Relaxed structures: Fm-3m Xe(100) on P-3m1 Mg3Sb2(10-11)

6 cells of Xe(100) on 3 of Mg3Sb2(10-11), with [01-1] along [2-1-1-3]; the film is strained by +2.8% and −2.8% in the plane and +0.5% along its normal. The learned potential PET-MAD placed the film on the substrate, for up to three pairs of terminations. DFT then relaxed up to 6 Å on each side of the interface, with the rest of the substrate held and the rest of the film rigid, and the same atoms of each slab alone.

The interface (Mg63Sb42Xe36), relaxed in r2SCAN+rVV10:
141
Lattice="2.2795 8.2143 0 -13.6772 0 0 0 0 56" pbc="T T F"
Mg -9.121 1.534 7.316
Mg -4.562 1.534 7.316
Mg -0.003 1.534 7.316
Sb -11.401 3.074 7.685
Sb -6.842 3.074 7.685
Sb -2.283 3.074 7.685
Sb -11.401 7.112 8.327
Sb -6.842 7.112 8.327
Sb -2.283 7.112 8.327
Mg -9.119 5.121 8.37
Mg -4.56 5.121 8.37
Mg -0.001 5.121 8.37
Mg -11.402 0.375 9.165
Mg -6.842 0.375 9.165
Mg -2.283 0.375 9.165
Mg -11.396 3.335 10.516
Mg -6.837 3.335 10.516
Mg -2.277 3.335 10.516
Sb -9.12 4.881 11.242
Sb -4.561 4.881 11.242
Sb -0.001 4.881 11.242
Mg -11.394 6.996 11.45
Mg -6.835 6.996 11.45
Mg -2.276 6.996 11.45
Sb -11.398 0.794 11.948
Sb -6.839 0.794 11.948
Sb -2.28 0.794 11.948
Mg -9.118 2.308 12.619
Mg -4.559 2.308 12.619
Mg 0 2.308 12.619
Mg -9.118 5.255 14.005
Mg -4.559 5.255 14.005
Mg 0 5.255 14.005
Sb -11.398 6.769 14.676
Sb -6.839 6.769 14.676
Sb -2.28 6.769 14.676
Mg -11.398 0.623 15.043
Mg -6.839 0.623 15.043
Mg -2.28 0.623 15.043
Sb -9.118 2.692 15.41
Sb -4.559 2.692 15.41
Sb 0 2.692 15.41
Mg -11.398 4.206 16.081
Mg -6.839 4.206 16.081
Mg -2.28 4.206 16.081
Mg -11.398 7.153 17.468
Mg -6.839 7.153 17.468
Mg -2.28 7.153 17.468
Sb -11.398 0.453 18.139
Sb -6.839 0.453 18.139
Sb -2.28 0.453 18.139
Mg -9.118 2.521 18.506
Mg -4.559 2.521 18.506
Mg 0 2.521 18.506
Sb -11.398 4.589 18.873
Sb -6.839 4.589 18.873
Sb -2.28 4.589 18.873
Mg -9.118 6.104 19.544
Mg -4.559 6.104 19.544
Mg 0 6.104 19.544
Mg -11.398 0.836 20.93
Mg -6.839 0.836 20.93
Mg -2.28 0.836 20.93
Sb -9.118 2.35 21.601
Sb -4.559 2.35 21.601
Sb 0 2.35 21.601
Mg -11.398 4.419 21.968
Mg -6.839 4.419 21.968
Mg -2.28 4.419 21.968
Sb -9.118 6.487 22.335
Sb -4.559 6.487 22.335
Sb 0 6.487 22.335
Mg -11.398 8.002 23.006
Mg -6.839 8.002 23.006
Mg -2.28 8.002 23.006
Mg -9.118 2.734 24.392
Mg -4.559 2.734 24.392
Mg 0 2.734 24.392
Sb -11.406 4.242 25.064
Sb -6.841 4.247 25.075
Sb -2.288 4.244 25.078
Mg -9.119 6.257 25.582
Mg -4.558 6.266 25.587
Mg -0.007 6.257 25.584
Sb -9.102 0.177 25.766
Sb -4.556 0.174 25.768
Sb -0.001 0.172 25.763
Mg -11.396 1.7 26.493
Mg -6.833 1.718 26.516
Mg -2.281 1.707 26.509
Mg -11.414 4.661 27.849
Mg -6.826 4.678 27.863
Mg -2.291 4.661 27.866
Mg -11.414 8.118 28.624
Mg -6.848 8.131 28.629
Mg -2.28 8.127 28.634
Sb -9.136 6.136 28.698
Sb -4.563 6.145 28.75
Sb -0.016 6.114 28.741
Sb -11.387 1.961 29.314
Sb -6.828 1.992 29.344
Sb -2.285 1.953 29.334
Mg -9.122 3.507 29.696
Mg -0.003 3.478 29.738
Mg -4.551 3.516 29.77
Xe 1.637 7.156 32.773
Xe -2.665 8.04 32.827
Xe -4.008 4.018 33.014
Xe -8.116 5.259 32.973
Xe -9.219 1.138 33.11
Xe 0.24 3.111 33.051
Xe -2.363 1.409 36.03
Xe -6.557 2.633 36.105
Xe -10.733 4.088 36.122
Xe -1.227 5.558 36.101
Xe -5.413 6.744 36.098
Xe -9.623 8.19 36.131
Xe -9.209 1.342 39.183
Xe 0.289 2.711 39.183
Xe -3.89 4.08 39.183
Xe -8.069 5.449 39.183
Xe 1.429 6.818 39.183
Xe -2.75 8.187 39.183
Xe -2.37 1.342 42.259
Xe -6.549 2.711 42.259
Xe -10.729 4.08 42.259
Xe -1.231 5.449 42.259
Xe -5.41 6.818 42.259
Xe -9.589 8.187 42.259
Xe -9.213 1.34 45.423
Xe 0.285 2.709 45.423
Xe -3.894 4.078 45.423
Xe -8.074 5.447 45.423
Xe 1.424 6.816 45.423
Xe -2.755 8.185 45.423
Xe -2.384 1.332 48.607
Xe -6.563 2.701 48.607
Xe -10.742 4.07 48.607
Xe -1.244 5.439 48.607
Xe -5.423 6.808 48.607
Xe -9.602 8.178 48.607

The strained slab of Fm-3m Xe(100) alone (Xe36), relaxed in r2SCAN+rVV10:
36
Lattice="2.2795 8.2143 0 -13.6772 0 0 0 0 30.24" pbc="T T F"
Xe -9.213 1.348 7.241
Xe 1.429 6.817 7.227
Xe -2.761 8.179 7.216
Xe 0.285 2.71 7.256
Xe -3.89 4.066 7.271
Xe -8.063 5.449 7.251
Xe -2.376 1.335 10.438
Xe -6.562 2.71 10.44
Xe -10.731 4.07 10.433
Xe -1.218 5.446 10.439
Xe -5.399 6.818 10.442
Xe -9.586 8.175 10.433
Xe -9.199 1.345 13.599
Xe 0.299 2.714 13.599
Xe -3.88 4.083 13.599
Xe -8.06 5.452 13.599
Xe 1.438 6.822 13.599
Xe -2.741 8.191 13.599
Xe -2.361 1.345 16.675
Xe -6.54 2.714 16.675
Xe -10.719 4.083 16.675
Xe -1.221 5.452 16.675
Xe -5.4 6.822 16.675
Xe -9.579 8.191 16.675
Xe -9.204 1.343 19.84
Xe 0.294 2.712 19.84
Xe -3.885 4.081 19.84
Xe -8.064 5.45 19.84
Xe 1.434 6.819 19.84
Xe -2.745 8.188 19.84
Xe -2.374 1.336 23.024
Xe -6.553 2.705 23.024
Xe -10.732 4.074 23.024
Xe -1.234 5.443 23.024
Xe -5.413 6.812 23.024
Xe -9.592 8.181 23.024
